Relaxed structures: F-43m GaAs(110) on Pbam Ca2SnO4(010)

4 cells of GaAs(110) on 5 of Ca2SnO4(010), with [001] along [100]; the film is strained by +2.2% and +1.7% in the plane and −0.9% along its normal. The learned potential PET-MAD placed the film on the substrate, for up to three pairs of terminations. DFT then relaxed up to 6 Å on each side of the interface, with the rest of the substrate held and the rest of the film rigid, and the same atoms of each slab alone.

The interface (48 As, 40 Ca, 48 Ga, 80 O and 20 Sn atoms), relaxed in r2SCAN+rVV10:
236
Lattice="0 5.7479 0 -16.3396 0 0 0 0 56" pbc="T T F"
O -13.072 1.084 7.064
O -9.804 1.084 7.064
O -6.536 1.084 7.064
O -3.268 1.084 7.064
O 0 1.084 7.064
Sn -14.707 5.712 7.675
Sn -11.439 5.712 7.675
Sn -8.171 5.712 7.675
Sn -4.903 5.712 7.675
Sn -1.635 5.712 7.675
O -13.072 4.421 8.043
O -9.804 4.421 8.043
O -6.536 4.421 8.043
O -3.268 4.421 8.043
O 0 4.421 8.043
Ca -13.072 2.467 9.245
Ca -9.804 2.467 9.245
Ca -6.536 2.467 9.245
Ca -3.268 2.467 9.245
Ca 0 2.467 9.245
O -14.707 0.795 9.5
O -11.439 0.795 9.5
O -8.171 0.795 9.5
O -4.904 0.795 9.5
O -1.635 0.795 9.5
O -14.708 3.655 10.511
O -11.44 3.655 10.511
O -8.172 3.655 10.511
O -4.904 3.655 10.511
O -1.636 3.655 10.511
Ca -13.073 5.342 10.697
Ca -9.805 5.342 10.697
Ca -6.537 5.342 10.697
Ca -3.269 5.342 10.697
Ca -0.001 5.342 10.697
O -13.072 1.569 11.943
O -9.804 1.569 11.943
O -6.536 1.569 11.943
O -3.268 1.569 11.943
O 0 1.569 11.943
Sn -14.706 2.874 12.385
Sn -11.438 2.874 12.385
Sn -8.17 2.874 12.385
Sn -4.902 2.874 12.385
Sn -1.634 2.874 12.385
O -13.072 4.179 12.86
O -9.804 4.179 12.86
O -6.536 4.179 12.86
O -3.268 4.179 12.86
O 0 4.179 12.86
Ca -13.072 0.403 14.144
Ca -9.804 0.403 14.144
Ca -6.536 0.403 14.144
Ca -3.268 0.403 14.144
Ca 0 0.403 14.144
O -14.706 2.088 14.255
O -11.438 2.088 14.255
O -8.17 2.088 14.255
O -4.902 2.088 14.255
O -1.634 2.088 14.255
O -14.706 4.962 15.355
O -11.438 4.962 15.355
O -8.17 4.962 15.355
O -4.902 4.962 15.355
O -1.634 4.962 15.355
Ca -13.072 3.277 15.466
Ca -9.804 3.277 15.466
Ca -6.536 3.277 15.466
Ca -3.268 3.277 15.466
Ca 0 3.277 15.466
O -13.072 1.305 16.75
O -9.804 1.305 16.75
O -6.536 1.305 16.75
O -3.268 1.305 16.75
O 0 1.305 16.75
Sn -14.706 0 17.225
Sn -11.438 0 17.225
Sn -8.17 0 17.225
Sn -4.902 0 17.225
Sn -1.634 0 17.225
O -13.072 4.443 17.7
O -9.804 4.443 17.7
O -6.536 4.443 17.7
O -3.268 4.443 17.7
O 0 4.443 17.7
Ca -13.072 2.471 18.984
Ca -9.804 2.471 18.984
Ca -6.536 2.471 18.984
Ca -3.268 2.471 18.984
Ca 0 2.471 18.984
O -14.706 0.786 19.096
O -11.438 0.786 19.096
O -8.17 0.786 19.096
O -4.902 0.786 19.096
O -1.634 0.786 19.096
O -4.902 3.651 20.134
O -14.691 3.684 20.247
O -11.453 3.684 20.247
O -8.217 3.654 20.164
O -1.587 3.654 20.163
Ca -6.538 5.327 20.253
Ca -3.266 5.327 20.253
Ca -9.798 5.358 20.327
Ca -0.006 5.358 20.327
Ca -13.072 5.379 20.362
O -6.553 1.554 21.483
O -3.252 1.554 21.482
O -16.313 1.583 21.624
O -9.832 1.583 21.624
O -13.072 1.608 21.688
Sn -8.145 2.841 22.015
Sn -4.902 2.847 21.988
Sn -1.66 2.841 22.015
Sn -14.719 2.907 22.109
Sn -11.425 2.907 22.109
O -6.556 4.147 22.41
O -3.248 4.148 22.408
O -9.765 4.208 22.614
O -0.04 4.208 22.614
O -13.072 4.235 22.661
Ca -6.463 0.261 23.743
Ca -3.341 0.26 23.741
O -4.902 1.972 23.776
Ca -9.741 0.488 23.91
Ca -0.064 0.488 23.91
O -8.108 2.075 23.886
O -1.697 2.075 23.886
Ca -13.072 0.541 23.979
O -14.746 2.161 23.999
O -11.399 2.161 23.999
O -4.902 4.747 24.75
Ca -9.672 3.471 25.022
Ca -0.135 3.471 25.022
Ca -6.429 3.199 25.101
Ca -3.376 3.197 25.104
Ca -13.073 3.529 25.053
O -7.897 4.956 25.271
O -1.909 4.955 25.271
O -14.822 5.063 25.263
O -11.325 5.063 25.263
Ga -7.217 0.001 26.919
Ga -2.593 0.001 26.918
As -4.905 1.208 26.87
Ga -15.023 0.098 27.022
Ga -11.126 0.098 27.022
As -9.104 1.496 27.03
As -0.706 1.497 27.03
As -13.075 1.506 27.066
Ga -4.906 2.71 28.805
As -6.96 4.19 28.839
As -2.852 4.19 28.838
As -15.103 4.271 28.93
As -11.048 4.271 28.93
Ga -9.031 2.846 29.018
Ga -0.781 2.846 29.018
Ga -13.076 2.874 29.046
As -8.977 1.355 30.94
As -4.906 1.384 30.886
As -0.835 1.355 30.94
Ga -15.123 5.727 30.909
Ga -11.03 5.727 30.909
Ga -6.923 5.682 30.851
Ga -2.889 5.682 30.851
As -13.076 1.371 30.953
Ga -13.076 2.836 32.88
Ga -8.991 2.836 32.88
Ga -4.906 2.836 32.88
Ga -0.822 2.836 32.88
As -15.119 4.253 32.88
As -11.034 4.253 32.88
As -6.949 4.253 32.88
As -2.864 4.253 32.88
As -13.076 1.379 34.86
As -8.991 1.379 34.86
As -4.907 1.379 34.86
As -0.822 1.379 34.86
Ga -15.119 5.71 34.86
Ga -11.034 5.71 34.86
Ga -6.949 5.71 34.86
Ga -2.864 5.71 34.86
Ga -13.076 2.836 36.841
Ga -8.991 2.836 36.841
Ga -4.906 2.836 36.841
Ga -0.822 2.836 36.841
As -15.119 4.253 36.841
As -11.034 4.253 36.841
As -6.949 4.253 36.841
As -2.864 4.253 36.841
As -13.076 1.379 38.821
As -8.991 1.379 38.821
As -4.907 1.379 38.821
As -0.822 1.379 38.821
Ga -15.119 5.71 38.822
Ga -11.034 5.71 38.822
Ga -6.949 5.71 38.822
Ga -2.864 5.71 38.822
Ga -13.076 2.836 40.802
Ga -8.991 2.836 40.802
Ga -4.906 2.836 40.802
Ga -0.822 2.836 40.802
As -15.119 4.253 40.802
As -11.034 4.253 40.802
As -6.949 4.253 40.802
As -2.864 4.253 40.802
As -13.076 1.379 42.782
As -8.991 1.379 42.782
As -4.907 1.379 42.782
As -0.822 1.379 42.782
Ga -15.119 5.71 42.783
Ga -11.034 5.71 42.783
Ga -6.949 5.71 42.783
Ga -2.864 5.71 42.783
Ga -13.075 2.849 44.751
Ga -8.991 2.849 44.751
Ga -4.906 2.849 44.751
Ga -0.821 2.849 44.751
As -15.119 4.277 44.774
As -11.034 4.277 44.774
As -6.949 4.277 44.774
As -2.864 4.277 44.774
As -13.078 1.364 46.736
As -8.993 1.364 46.736
As -4.909 1.364 46.736
As -0.824 1.364 46.736
Ga -15.119 5.697 46.816
Ga -11.034 5.697 46.816
Ga -6.949 5.697 46.816
Ga -2.864 5.697 46.816
Ga -13.083 3.237 48.282
Ga -8.998 3.237 48.282
Ga -4.913 3.237 48.282
Ga -0.829 3.237 48.282
As -15.126 4.417 48.933
As -11.042 4.417 48.933
As -6.957 4.417 48.933
As -2.872 4.417 48.933

The strained slab of F-43m GaAs(110) alone (48 As and 48 Ga atoms), relaxed in r2SCAN+rVV10:
96
Lattice="0 5.7479 0 -16.3396 0 0 0 0 35.84" pbc="T T F"
As -13.082 1.554 6.817
As -8.999 1.555 6.818
As -4.914 1.554 6.817
As -0.828 1.554 6.817
Ga -15.126 0.374 7.474
Ga -11.042 0.374 7.473
Ga -6.957 0.375 7.473
Ga -2.873 0.375 7.473
Ga -13.076 2.833 8.934
Ga -8.993 2.834 8.934
Ga -4.908 2.834 8.934
Ga -0.822 2.833 8.934
As -15.12 4.248 9.018
As -11.036 4.248 9.018
As -6.952 4.249 9.017
As -2.866 4.248 9.017
As -13.08 1.409 10.978
As -8.995 1.411 10.978
As -4.911 1.411 10.977
As -0.825 1.41 10.978
Ga -15.123 5.729 11.002
Ga -11.037 5.729 11.002
Ga -6.953 5.73 11.002
Ga -2.868 5.729 11.002
Ga -13.082 2.845 12.97
Ga -8.997 2.845 12.97
Ga -4.912 2.845 12.97
Ga -0.827 2.845 12.97
As -15.125 4.262 12.97
As -11.04 4.262 12.97
As -6.955 4.262 12.97
As -2.87 4.262 12.97
As -13.082 1.388 14.95
As -8.997 1.388 14.95
As -4.912 1.388 14.95
As -0.827 1.388 14.95
Ga -15.124 5.719 14.95
Ga -11.04 5.719 14.95
Ga -6.955 5.719 14.95
Ga -2.87 5.719 14.95
Ga -13.082 2.845 16.931
Ga -8.997 2.845 16.931
Ga -4.912 2.845 16.931
Ga -0.827 2.845 16.931
As -15.125 4.262 16.931
As -11.04 4.262 16.931
As -6.955 4.262 16.931
As -2.87 4.262 16.931
As -13.082 1.388 18.911
As -8.997 1.388 18.911
As -4.912 1.388 18.911
As -0.827 1.388 18.911
Ga -15.124 5.719 18.912
Ga -11.04 5.719 18.912
Ga -6.955 5.719 18.912
Ga -2.87 5.719 18.912
Ga -13.082 2.845 20.892
Ga -8.997 2.845 20.892
Ga -4.912 2.845 20.892
Ga -0.827 2.845 20.892
As -15.125 4.262 20.892
As -11.04 4.262 20.892
As -6.955 4.262 20.892
As -2.87 4.262 20.892
As -13.082 1.388 22.872
As -8.997 1.388 22.872
As -4.912 1.388 22.872
As -0.827 1.388 22.872
Ga -15.124 5.719 22.873
Ga -11.04 5.719 22.873
Ga -6.955 5.719 22.873
Ga -2.87 5.719 22.873
Ga -13.081 2.857 24.84
Ga -8.996 2.857 24.84
Ga -4.911 2.857 24.84
Ga -0.827 2.857 24.84
As -15.125 4.286 24.864
As -11.04 4.286 24.864
As -6.955 4.286 24.864
As -2.87 4.286 24.864
As -13.084 1.373 26.826
As -8.999 1.373 26.826
As -4.914 1.373 26.826
As -0.83 1.373 26.826
Ga -15.125 5.706 26.906
Ga -11.04 5.706 26.906
Ga -6.955 5.706 26.906
Ga -2.87 5.706 26.906
Ga -13.089 3.246 28.372
Ga -9.004 3.246 28.372
Ga -4.919 3.246 28.372
Ga -0.834 3.246 28.372
As -15.132 4.426 29.023
As -11.047 4.426 29.023
As -6.963 4.426 29.023
As -2.878 4.426 29.023

The interface (48 As, 40 Ca, 48 Ga, 80 O and 20 Sn atoms), relaxed in r2SCAN+rVV10:
236
Lattice="0 5.7479 0 -16.3396 0 0 0 0 56" pbc="T T F"
O -14.706 0.706 7.277
O -11.438 0.706 7.277
O -8.17 0.706 7.277
O -4.902 0.706 7.277
O -1.634 0.706 7.277
Ca -13.071 2.175 7.28
Ca -9.803 2.175 7.28
Ca -6.535 2.175 7.28
Ca -3.267 2.175 7.28
Ca 0.001 2.175 7.28
O -14.706 3.589 8.256
O -11.438 3.589 8.256
O -8.17 3.589 8.256
O -4.902 3.589 8.256
O -1.634 3.589 8.256
Ca -13.071 5.294 8.405
Ca -9.803 5.294 8.405
Ca -6.535 5.294 8.405
Ca -3.267 5.294 8.405
Ca 0.001 5.294 8.405
O -13.072 1.556 9.725
O -9.804 1.556 9.725
O -6.537 1.556 9.725
O -3.269 1.556 9.725
O -0.001 1.556 9.725
Sn -14.706 2.86 10.161
Sn -11.438 2.86 10.161
Sn -8.17 2.86 10.161
Sn -4.902 2.86 10.161
Sn -1.634 2.86 10.161
O -13.072 4.165 10.635
O -9.804 4.165 10.635
O -6.536 4.165 10.635
O -3.268 4.165 10.635
O 0 4.165 10.635
Ca -13.072 0.403 11.918
Ca -9.804 0.403 11.918
Ca -6.536 0.403 11.918
Ca -3.268 0.403 11.918
Ca 0 0.403 11.918
O -14.706 2.088 12.03
O -11.438 2.088 12.03
O -8.17 2.088 12.03
O -4.902 2.088 12.03
O -1.634 2.088 12.03
O -14.706 4.962 13.129
O -11.438 4.962 13.129
O -8.17 4.962 13.129
O -4.902 4.962 13.129
O -1.634 4.962 13.129
Ca -13.072 3.277 13.241
Ca -9.804 3.277 13.241
Ca -6.536 3.277 13.241
Ca -3.268 3.277 13.241
Ca 0 3.277 13.241
O -13.072 1.305 14.524
O -9.804 1.305 14.524
O -6.536 1.305 14.524
O -3.268 1.305 14.524
O 0 1.305 14.524
Sn -14.706 0 15
Sn -11.438 0 15
Sn -8.17 0 15
Sn -4.902 0 15
Sn -1.634 0 15
O -13.072 4.443 15.475
O -9.804 4.443 15.475
O -6.536 4.443 15.475
O -3.268 4.443 15.475
O 0 4.443 15.475
Ca -13.072 2.471 16.758
Ca -9.804 2.471 16.758
Ca -6.536 2.471 16.758
Ca -3.268 2.471 16.758
Ca 0 2.471 16.758
O -14.706 0.786 16.87
O -11.438 0.786 16.87
O -8.17 0.786 16.87
O -4.902 0.786 16.87
O -1.634 0.786 16.87
O -14.706 3.66 17.969
O -11.438 3.66 17.969
O -8.17 3.66 17.969
O -4.902 3.66 17.969
O -1.634 3.66 17.969
Ca -13.072 5.345 18.081
Ca -9.804 5.345 18.081
Ca -6.536 5.345 18.081
Ca -3.268 5.345 18.081
Ca 0 5.345 18.081
O -13.072 1.569 19.365
O -9.804 1.569 19.365
O -6.536 1.569 19.365
O -3.268 1.569 19.365
O 0 1.569 19.365
Sn -14.706 2.874 19.84
Sn -11.438 2.874 19.84
Sn -8.17 2.874 19.84
Sn -4.902 2.874 19.84
Sn -1.634 2.874 19.84
O -13.052 4.17 20.288
O -9.797 4.188 20.329
O -6.536 4.184 20.346
O -3.275 4.189 20.33
O -0.021 4.171 20.287
Ca -13.043 0.405 21.509
Ca -0.029 0.403 21.511
Ca -9.812 0.401 21.656
Ca -6.537 0.407 21.663
Ca -3.261 0.401 21.658
O -14.707 2.068 21.659
O -11.422 2.096 21.695
O -8.172 2.091 21.722
O -4.902 2.09 21.722
O -1.65 2.095 21.696
O -14.705 4.89 22.566
Ca -13.077 3.284 22.846
Ca -16.331 3.28 22.856
O -11.482 4.934 22.898
O -1.589 4.929 22.907
Ca -9.839 3.279 22.984
Ca -6.538 3.276 22.979
Ca -3.235 3.277 22.986
O -8.196 4.921 22.98
O -4.881 4.92 22.981
O -16.271 1.228 23.823
O -13.145 1.238 23.822
O -9.887 1.225 24.032
O -3.192 1.221 24.032
O -6.539 1.237 24.062
Sn -14.705 0.092 24.308
Sn -11.549 0.159 24.696
Sn -8.213 0.176 24.734
Sn -4.868 0.174 24.735
Sn -1.533 0.158 24.702
O -16.008 4.517 25.193
O -13.361 4.545 25.189
O -10.056 4.503 25.321
O -6.542 4.539 25.338
O -3.022 4.493 25.321
Ga -14.679 3.564 26.35
As -12.458 1.837 26.667
As -0.624 1.822 26.667
Ga -10.439 3.294 26.74
Ga -2.643 3.28 26.738
As -8.47 1.796 26.846
As -4.618 1.793 26.847
Ga -6.543 3.317 26.791
As -14.713 4.746 28.576
Ga -12.622 0.415 28.66
Ga -0.475 0.405 28.658
As -10.588 4.72 28.74
As -2.503 4.708 28.74
Ga -8.562 0.375 28.83
Ga -4.526 0.37 28.829
As -6.545 4.711 28.8
Ga -14.715 3.288 30.623
As -12.686 1.833 30.679
As -0.403 1.829 30.676
As -8.595 1.862 30.749
As -4.496 1.859 30.748
Ga -6.545 3.233 30.739
Ga -2.44 3.247 30.706
Ga -10.651 3.252 30.703
Ga -12.673 0.38 32.679
Ga -8.588 0.38 32.679
Ga -4.503 0.38 32.679
Ga -0.418 0.38 32.679
As -14.715 4.71 32.679
As -10.63 4.71 32.679
As -6.545 4.71 32.679
As -2.461 4.71 32.679
As -12.673 1.836 34.66
As -8.588 1.836 34.66
As -4.503 1.836 34.66
As -0.418 1.836 34.66
Ga -14.715 3.254 34.66
Ga -10.63 3.254 34.66
Ga -6.545 3.254 34.66
Ga -2.461 3.254 34.66
Ga -12.673 0.38 36.64
Ga -8.588 0.38 36.64
Ga -4.503 0.38 36.64
Ga -0.418 0.38 36.64
As -14.715 4.71 36.64
As -10.63 4.71 36.64
As -6.545 4.71 36.64
As -2.461 4.71 36.64
As -12.673 1.836 38.621
As -8.588 1.836 38.621
As -4.503 1.836 38.621
As -0.418 1.836 38.621
Ga -14.715 3.254 38.621
Ga -10.63 3.254 38.621
Ga -6.545 3.254 38.621
Ga -2.461 3.254 38.621
Ga -12.673 0.38 40.601
Ga -8.588 0.38 40.601
Ga -4.503 0.38 40.601
Ga -0.418 0.38 40.601
As -14.715 4.71 40.601
As -10.63 4.71 40.601
As -6.545 4.71 40.601
As -2.461 4.71 40.601
As -12.673 1.836 42.582
As -8.588 1.836 42.582
As -4.503 1.836 42.582
As -0.418 1.836 42.582
Ga -14.715 3.254 42.582
Ga -10.63 3.254 42.582
Ga -6.545 3.254 42.582
Ga -2.461 3.254 42.582
Ga -12.672 0.367 44.55
Ga -8.587 0.367 44.55
Ga -4.502 0.367 44.55
Ga -0.417 0.367 44.55
As -14.716 4.686 44.573
As -10.631 4.686 44.573
As -6.546 4.686 44.573
As -2.461 4.686 44.573
As -12.675 1.852 46.535
As -8.59 1.852 46.535
As -4.505 1.852 46.535
As -0.42 1.852 46.535
Ga -14.716 3.267 46.616
Ga -10.631 3.267 46.616
Ga -6.546 3.267 46.616
Ga -2.461 3.267 46.616
Ga -12.68 5.727 48.081
Ga -8.595 5.727 48.081
Ga -4.51 5.727 48.081
Ga -0.425 5.727 48.081
As -14.723 4.547 48.733
As -10.638 4.547 48.733
As -6.553 4.547 48.733
As -2.468 4.547 48.733

The interface (48 As, 40 Ca, 48 Ga, 80 O and 20 Sn atoms), relaxed in r2SCAN+rVV10:
236
Lattice="0 5.7479 0 -16.3396 0 0 0 0 56" pbc="T T F"
O -14.708 3.879 7.1
O -11.44 3.879 7.1
O -8.172 3.879 7.1
O -4.905 3.879 7.1
O -1.637 3.879 7.1
Ca -13.074 5.237 7.336
Ca -9.806 5.237 7.336
Ca -6.538 5.237 7.336
Ca -3.27 5.237 7.336
Ca -0.002 5.237 7.336
O -13.072 1.515 8.405
O -9.804 1.515 8.405
O -6.536 1.515 8.405
O -3.268 1.515 8.405
O 0 1.515 8.405
Sn -14.706 2.851 8.835
Sn -11.438 2.851 8.835
Sn -8.17 2.851 8.835
Sn -4.902 2.851 8.835
Sn -1.634 2.851 8.835
O -13.072 4.139 9.415
O -9.804 4.139 9.415
O -6.537 4.139 9.415
O -3.268 4.139 9.415
O -0.001 4.139 9.415
Ca -13.071 0.41 10.657
Ca -9.803 0.41 10.657
Ca -6.535 0.41 10.657
Ca -3.267 0.41 10.657
Ca 0.001 0.41 10.657
O -14.706 2.075 10.717
O -11.438 2.075 10.717
O -8.17 2.075 10.717
O -4.902 2.075 10.717
O -1.634 2.075 10.717
O -14.707 4.96 11.834
O -11.439 4.96 11.834
O -8.171 4.96 11.834
O -4.903 4.96 11.834
O -1.635 4.96 11.834
Ca -13.072 3.277 11.93
Ca -9.804 3.277 11.93
Ca -6.536 3.277 11.93
Ca -3.268 3.277 11.93
Ca 0 3.277 11.93
O -13.072 1.305 13.214
O -9.804 1.305 13.214
O -6.536 1.305 13.214
O -3.268 1.305 13.214
O 0 1.305 13.214
Sn -14.706 0 13.689
Sn -11.438 0 13.689
Sn -8.17 0 13.689
Sn -4.902 0 13.689
Sn -1.634 0 13.689
O -13.072 4.443 14.164
O -9.804 4.443 14.164
O -6.536 4.443 14.164
O -3.268 4.443 14.164
O 0 4.443 14.164
Ca -13.072 2.471 15.448
Ca -9.804 2.471 15.448
Ca -6.536 2.471 15.448
Ca -3.268 2.471 15.448
Ca 0 2.471 15.448
O -14.706 0.786 15.559
O -11.438 0.786 15.559
O -8.17 0.786 15.559
O -4.902 0.786 15.559
O -1.634 0.786 15.559
O -14.706 3.66 16.659
O -11.438 3.66 16.659
O -8.17 3.66 16.659
O -4.902 3.66 16.659
O -1.634 3.66 16.659
Ca -13.072 5.345 16.77
Ca -9.804 5.345 16.77
Ca -6.536 5.345 16.77
Ca -3.268 5.345 16.77
Ca 0 5.345 16.77
O -13.072 1.569 18.054
O -9.804 1.569 18.054
O -6.536 1.569 18.054
O -3.268 1.569 18.054
O 0 1.569 18.054
Sn -14.706 2.874 18.529
Sn -11.438 2.874 18.529
Sn -8.17 2.874 18.529
Sn -4.902 2.874 18.529
Sn -1.634 2.874 18.529
O -13.072 4.179 19.004
O -9.804 4.179 19.004
O -6.536 4.179 19.004
O -3.268 4.179 19.004
O 0 4.179 19.004
Ca -13.077 0.435 20.308
Ca -9.798 0.435 20.308
Ca -6.537 0.396 20.283
Ca -3.268 0.388 20.293
Ca 0.001 0.396 20.283
O -14.721 2.099 20.389
O -11.438 2.118 20.397
O -8.154 2.099 20.389
O -4.899 2.08 20.398
O -1.637 2.08 20.398
O -14.729 4.981 21.491
O -11.438 5.04 21.504
O -8.146 4.981 21.491
O -4.901 4.953 21.491
O -1.635 4.953 21.491
Ca -16.325 3.276 21.58
Ca -13.066 3.331 21.572
Ca -9.81 3.331 21.572
Ca -6.551 3.276 21.58
Ca -3.268 3.259 21.572
O -13.15 1.346 22.802
O -9.726 1.346 22.802
O -3.268 1.202 22.95
O -6.524 1.256 22.953
O -0.011 1.256 22.953
Sn -14.67 0.004 23.384
Sn -8.206 0.004 23.384
Sn -11.438 0.137 23.369
Sn -4.918 5.633 23.403
Sn -1.618 5.633 23.403
O -13.057 4.493 23.744
O -9.818 4.493 23.744
O -3.268 4.309 23.75
O -16.328 4.359 23.763
O -6.547 4.359 23.763
O -11.438 1.241 25.025
Ca -3.268 2.294 24.985
Ca -16.281 2.37 25.005
Ca -6.594 2.37 25.005
Ca -13.056 2.69 25.093
Ca -9.819 2.69 25.093
O -4.973 0.818 25.289
O -1.563 0.818 25.289
O -14.506 0.934 25.272
O -8.369 0.934 25.272
As -11.437 4.53 26.822
Ga -13.659 0.028 26.852
Ga -9.216 0.028 26.852
As -3.268 4.23 27.046
As -15.534 4.267 26.982
As -7.341 4.267 26.982
Ga -5.257 5.608 26.981
Ga -1.278 5.609 26.981
As -13.47 1.564 28.796
As -9.405 1.564 28.796
Ga -11.437 3.047 28.779
As -5.318 1.476 28.87
As -1.217 1.476 28.87
Ga -15.527 2.916 28.97
Ga -7.347 2.916 28.97
Ga -3.268 2.861 29.009
Ga -13.454 0.066 30.812
Ga -9.421 0.066 30.812
As -11.437 4.372 30.85
Ga -5.318 0.024 30.864
Ga -1.217 0.023 30.864
As -15.506 4.393 30.901
As -7.369 4.393 30.901
As -3.268 4.375 30.912
As -13.48 1.495 32.839
As -9.395 1.495 32.839
As -5.31 1.495 32.839
As -1.225 1.495 32.839
Ga -15.522 2.913 32.839
Ga -11.437 2.913 32.839
Ga -7.353 2.913 32.839
Ga -3.268 2.913 32.839
Ga -13.48 0.039 34.819
Ga -9.395 0.039 34.819
Ga -5.31 0.039 34.819
Ga -1.225 0.039 34.819
As -15.522 4.369 34.819
As -11.437 4.369 34.819
As -7.353 4.369 34.819
As -3.268 4.369 34.819
As -13.48 1.495 36.8
As -9.395 1.495 36.8
As -5.31 1.495 36.8
As -1.225 1.495 36.8
Ga -15.522 2.913 36.8
Ga -11.437 2.913 36.8
Ga -7.353 2.913 36.8
Ga -3.268 2.913 36.8
Ga -13.48 0.039 38.78
Ga -9.395 0.039 38.78
Ga -5.31 0.039 38.78
Ga -1.225 0.039 38.78
As -15.522 4.369 38.78
As -11.437 4.369 38.78
As -7.353 4.369 38.78
As -3.268 4.369 38.78
As -13.48 1.495 40.761
As -9.395 1.495 40.761
As -5.31 1.495 40.761
As -1.225 1.495 40.761
Ga -15.522 2.913 40.761
Ga -11.437 2.913 40.761
Ga -7.353 2.913 40.761
Ga -3.268 2.913 40.761
Ga -13.48 0.039 42.742
Ga -9.395 0.039 42.742
Ga -5.31 0.039 42.742
Ga -1.225 0.039 42.742
As -15.522 4.369 42.742
As -11.437 4.369 42.742
As -7.353 4.369 42.742
As -3.268 4.369 42.742
As -13.48 1.471 44.733
As -9.395 1.471 44.733
As -5.31 1.471 44.733
As -1.226 1.471 44.733
Ga -15.521 2.9 44.709
Ga -11.437 2.9 44.709
Ga -7.352 2.9 44.709
Ga -3.267 2.9 44.709
As -15.524 4.385 46.694
As -11.44 4.385 46.694
As -7.355 4.385 46.694
As -3.27 4.385 46.694
Ga -13.48 0.052 46.775
Ga -9.395 0.052 46.775
Ga -5.31 0.052 46.775
Ga -1.226 0.052 46.775
Ga -15.529 2.512 48.241
Ga -11.444 2.512 48.241
Ga -7.359 2.512 48.241
Ga -3.275 2.512 48.241
As -13.488 1.332 48.892
As -9.403 1.332 48.892
As -5.318 1.332 48.892
As -1.233 1.332 48.892
